Relaxed structures: P2/c ZnWO4(010) on P42/mnm CoF2(100)

2 cells of ZnWO4(010) on 3 of CoF2(100), with [100] along [010]; the film is strained by −0.5% and −2.9% in the plane and +2.1% along its normal. The learned potential PET-MAD placed the film on the substrate, for up to three pairs of terminations. DFT then relaxed up to 6 Å on each side of the interface, with the rest of the substrate held and the rest of the film rigid, and the same atoms of each slab alone.

The interface (24 Co, 48 F, 64 O, 16 W and 16 Zn atoms), relaxed in r2SCAN+rVV10:
168
Lattice="0 4.6316 0 -9.5367 0 0 0 0 56" pbc="T T F"
F -6.36 1.695 7.177
F -3.181 1.695 7.177
F -0.003 1.695 7.177
Co -7.949 2.273 8.133
Co -4.77 2.273 8.133
Co -1.591 2.273 8.133
F -6.358 3.332 9.009
F -3.179 3.332 9.009
F 0 3.332 9.009
F -7.948 0.962 9.629
F -4.769 0.962 9.629
F -1.59 0.962 9.629
Co -6.358 0.003 10.51
Co -3.179 0.003 10.51
Co -0.001 0.003 10.51
F -7.948 3.704 11.409
F -4.77 3.704 11.409
F -1.591 3.704 11.409
F -6.358 1.393 11.945
F -3.179 1.393 11.945
F 0 1.393 11.945
Co -7.947 2.316 12.851
Co -4.768 2.316 12.851
Co -1.589 2.316 12.851
F -6.358 3.226 13.761
F -3.179 3.226 13.761
F 0 3.226 13.761
F -7.947 0.91 14.256
F -4.768 0.91 14.256
F -1.589 0.91 14.256
Co -6.358 0 15.166
Co -3.179 0 15.166
Co 0 0 15.166
F -7.947 3.721 16.077
F -4.768 3.721 16.077
F -1.589 3.721 16.077
F -6.358 1.405 16.572
F -3.179 1.405 16.572
F 0 1.405 16.572
Co -7.947 2.316 17.482
Co -4.768 2.316 17.482
Co -1.589 2.316 17.482
F -6.358 3.226 18.392
F -3.179 3.226 18.392
F 0 3.226 18.392
F -7.947 0.91 18.888
F -4.768 0.91 18.888
F -1.589 0.91 18.888
Co -6.358 0 19.798
Co -3.179 0 19.798
Co 0 0 19.798
F -4.766 3.692 20.634
F -7.978 3.675 20.694
F -1.569 3.687 20.68
F -6.391 1.335 21.289
F -9.531 1.361 21.305
F -3.16 1.361 21.273
Co -4.763 2.361 22.074
Co -7.998 2.315 22.198
Co -1.553 2.346 22.176
F -6.403 3.327 22.817
F -3.132 3.379 22.853
F -0.014 3.32 23.18
F -4.809 1.118 23.603
F -1.537 1.083 23.723
F -7.967 1.01 23.805
Co -3.249 0.086 24.342
Co -6.318 4.593 24.322
Co -9.495 4.608 24.79
F -4.764 3.593 24.863
F -7.73 3.551 25.279
F -1.84 4.114 25.508
O -9.103 0.239 26.836
O -4.15 0.299 26.947
O -5.905 2.457 27.014
O -1.202 2.392 27.076
Zn -7.489 3.637 27.36
Zn -2.684 3.671 27.418
W -5.053 1.342 28.078
W -0.316 1.3 28.109
O -6.557 0.278 28.553
O -8.353 2.348 28.566
O -3.577 2.393 28.63
O -1.782 0.254 28.661
O -8.941 0.269 29.739
O -4.194 0.311 29.779
O -5.952 2.336 29.78
O -1.173 2.328 29.806
W -7.445 1.313 30.247
W -2.69 1.327 30.284
Zn -5.068 3.641 31.037
Zn -0.308 3.648 31.043
O -6.72 0.128 31.369
O -1.953 0.141 31.403
O -8.207 2.484 31.357
O -3.435 2.51 31.4
O -9.111 0.144 32.797
O -4.343 0.144 32.797
O -5.807 2.497 32.794
O -1.039 2.497 32.794
Zn -7.463 3.631 33.124
Zn -2.694 3.631 33.124
W -5.078 1.319 33.927
W -0.31 1.319 33.927
O -6.59 0.291 34.4
O -1.821 0.291 34.4
O -8.335 2.346 34.406
O -3.566 2.346 34.406
O -8.974 0.291 35.588
O -4.205 0.291 35.588
O -5.949 2.345 35.585
O -1.181 2.345 35.585
W -7.462 1.318 36.062
W -2.694 1.318 36.062
Zn -5.077 3.632 36.865
Zn -0.309 3.632 36.865
O -6.726 0.143 37.192
O -1.958 0.143 37.192
O -8.19 2.496 37.195
O -3.422 2.496 37.195
O -9.111 0.144 38.608
O -4.343 0.144 38.608
O -5.807 2.497 38.605
O -1.039 2.497 38.605
Zn -7.463 3.631 38.935
Zn -2.694 3.631 38.935
W -5.078 1.319 39.738
W -0.31 1.319 39.738
O -6.59 0.291 40.211
O -1.821 0.291 40.211
O -8.335 2.346 40.216
O -3.566 2.346 40.216
O -8.974 0.291 41.398
O -4.205 0.291 41.398
O -5.949 2.345 41.396
O -1.181 2.345 41.396
W -7.462 1.318 41.873
W -2.694 1.318 41.873
Zn -5.077 3.632 42.676
Zn -0.309 3.632 42.676
O -6.726 0.143 43.002
O -1.958 0.143 43.002
O -8.19 2.496 43.006
O -3.422 2.496 43.006
O -9.101 0.135 44.406
O -4.333 0.135 44.406
O -5.818 2.506 44.406
O -1.05 2.506 44.406
Zn -7.462 3.633 44.764
Zn -2.694 3.633 44.764
W -5.076 1.319 45.515
W -0.308 1.319 45.515
O -6.57 0.297 46.021
O -1.802 0.297 46.021
O -8.353 2.343 46.024
O -3.585 2.343 46.024
O -8.929 0.281 47.181
O -4.161 0.281 47.181
O -5.992 2.356 47.181
O -1.224 2.356 47.181
W -7.46 1.317 47.741
W -2.691 1.317 47.741
Zn -5.076 3.634 48.286
Zn -0.308 3.634 48.286
O -6.574 0.197 48.808
O -1.805 0.197 48.808
O -8.344 2.439 48.807
O -3.576 2.439 48.807

The strained slab of P2/c ZnWO4(010) alone (64 O, 16 W and 16 Zn atoms), relaxed in r2SCAN+rVV10:
96
Lattice="0 4.6316 0 -9.5367 0 0 0 0 35.84" pbc="T T F"
O -8.97 0.2 7.009
O -4.202 0.2 7.009
O -5.952 2.446 7.008
O -1.184 2.446 7.008
Zn -7.461 3.639 7.524
Zn -2.693 3.639 7.524
W -5.077 1.323 8.081
W -0.309 1.323 8.081
O -6.551 0.286 8.636
O -1.782 0.286 8.636
O -8.372 2.36 8.637
O -3.604 2.36 8.637
O -8.958 0.303 9.79
O -4.19 0.303 9.79
O -5.963 2.344 9.79
O -1.195 2.344 9.79
W -7.461 1.323 10.296
W -2.692 1.323 10.296
Zn -5.077 3.639 11.053
Zn -0.308 3.639 11.053
O -6.716 0.14 11.407
O -1.948 0.14 11.407
O -8.204 2.507 11.408
O -3.436 2.507 11.408
O -9.11 0.147 12.817
O -4.342 0.147 12.817
O -5.806 2.5 12.815
O -1.038 2.5 12.815
Zn -7.462 3.635 13.144
Zn -2.693 3.635 13.144
W -5.077 1.322 13.947
W -0.309 1.322 13.947
O -6.589 0.294 14.42
O -1.82 0.294 14.42
O -8.334 2.349 14.426
O -3.565 2.349 14.426
O -8.973 0.294 15.608
O -4.204 0.294 15.608
O -5.948 2.347 15.605
O -1.18 2.347 15.605
W -7.461 1.321 16.082
W -2.693 1.321 16.082
Zn -5.076 3.635 16.885
Zn -0.308 3.635 16.885
O -6.725 0.146 17.212
O -1.957 0.146 17.212
O -8.189 2.499 17.215
O -3.421 2.499 17.215
O -9.11 0.147 18.628
O -4.342 0.147 18.628
O -5.806 2.5 18.625
O -1.038 2.5 18.625
Zn -7.462 3.635 18.955
Zn -2.693 3.635 18.955
W -5.077 1.322 19.758
W -0.309 1.322 19.758
O -6.589 0.294 20.231
O -1.82 0.294 20.231
O -8.334 2.349 20.236
O -3.565 2.349 20.236
O -8.973 0.294 21.418
O -4.204 0.294 21.418
O -5.948 2.347 21.416
O -1.18 2.347 21.416
W -7.461 1.321 21.893
W -2.693 1.321 21.893
Zn -5.076 3.635 22.696
Zn -0.308 3.635 22.696
O -6.725 0.146 23.022
O -1.957 0.146 23.022
O -8.189 2.499 23.026
O -3.421 2.499 23.026
O -9.1 0.138 24.427
O -4.332 0.138 24.427
O -5.817 2.509 24.426
O -1.049 2.509 24.426
Zn -7.461 3.636 24.784
Zn -2.693 3.636 24.784
W -5.075 1.322 25.535
W -0.307 1.322 25.535
O -6.569 0.3 26.041
O -1.801 0.3 26.041
O -8.352 2.346 26.044
O -3.584 2.346 26.044
O -8.928 0.284 27.201
O -4.16 0.284 27.201
O -5.991 2.358 27.201
O -1.223 2.358 27.201
W -7.459 1.32 27.761
W -2.69 1.32 27.761
Zn -5.075 3.637 28.306
Zn -0.307 3.637 28.306
O -6.573 0.2 28.828
O -1.804 0.2 28.828
O -8.343 2.442 28.827
O -3.575 2.442 28.827
